Relaxed structures from a DFT study of a stack of α-In2Se3 (fourfold side down), α-In2Se3 (fourfold side down) and α-In2Se3 (fourfold side up) (bottom to top) in AbBcA CbBaC AcBbA stacking; sites lettered from the bottom, anions in capitals

They can include metastable forms, forms that only their symmetry keeps from distorting, and reference structures, such as a clean host or a free molecule. Many lattices were held, and may come from another functional.

A free-standing sheet (6 In and 9 Se atoms), relaxed in r2SCAN+rVV10:
15
Lattice="3.4881 -2.0138 0 3.4881 2.0138 0 0 0 41" pbc="T T F"
Se 0 0 7.268
In 2.325 0 8.51
Se 2.325 0 11.023
In 4.651 0 12.703
Se 0 0 14.021
Se 4.651 0 17.12
In 2.325 0 18.359
Se 2.325 0 20.872
In 0 0 22.553
Se 4.651 0 23.869
Se 0 0 26.987
In 4.651 0 28.3
Se 2.325 0 29.986
In 2.325 0 32.496
Se 0 0 33.741

A free-standing sheet (6 In and 9 Se atoms), relaxed in rev-vdW-DF2:
15
Lattice="3.5131 -2.0283 0 3.5131 2.0283 0 0 0 41" pbc="T T F"
Se 0 0 7.281
In 2.342 0 8.541
Se 2.342 0 11.087
In 4.684 0 12.759
Se 0 0 14.106
Se 4.684 0 17.076
In 2.342 0 18.336
Se 2.342 0 20.884
In 0 0 22.557
Se 4.684 0 23.904
Se 0 0 26.908
In 4.684 0 28.248
Se 2.342 0 29.929
In 2.342 0 32.47
Se 0 0 33.737

A free-standing sheet (6 In and 9 Se atoms), relaxed in optB86b-vdW:
15
Lattice="3.505 -2.0236 0 3.505 2.0236 0 0 0 41" pbc="T T F"
Se 0 0 7.274
In 2.337 0 8.539
Se 2.337 0 11.081
In 4.673 0 12.754
Se 0 0 14.103
Se 4.673 0 17.075
In 2.337 0 18.339
Se 2.337 0 20.884
In 0 0 22.558
Se 4.673 0 23.906
Se 0 0 26.91
In 4.673 0 28.252
Se 2.337 0 29.934
In 2.337 0 32.472
Se 0 0 33.743

A free-standing sheet (6 In and 9 Se atoms), relaxed in LDA:
15
Lattice="3.4482 -1.9908 0 3.4482 1.9908 0 0 0 41" pbc="T T F"
Se 0 0 7.588
In 2.299 0 8.827
Se 2.299 0 11.333
In 4.598 0 12.968
Se 0 0 14.297
Se 4.598 0 17.131
In 2.299 0 18.373
Se 2.299 0 20.881
In 0 0 22.517
Se 4.598 0 23.845
Se 0 0 26.719
In 4.598 0 28.041
Se 2.299 0 29.685
In 2.299 0 32.186
Se 0 0 33.432
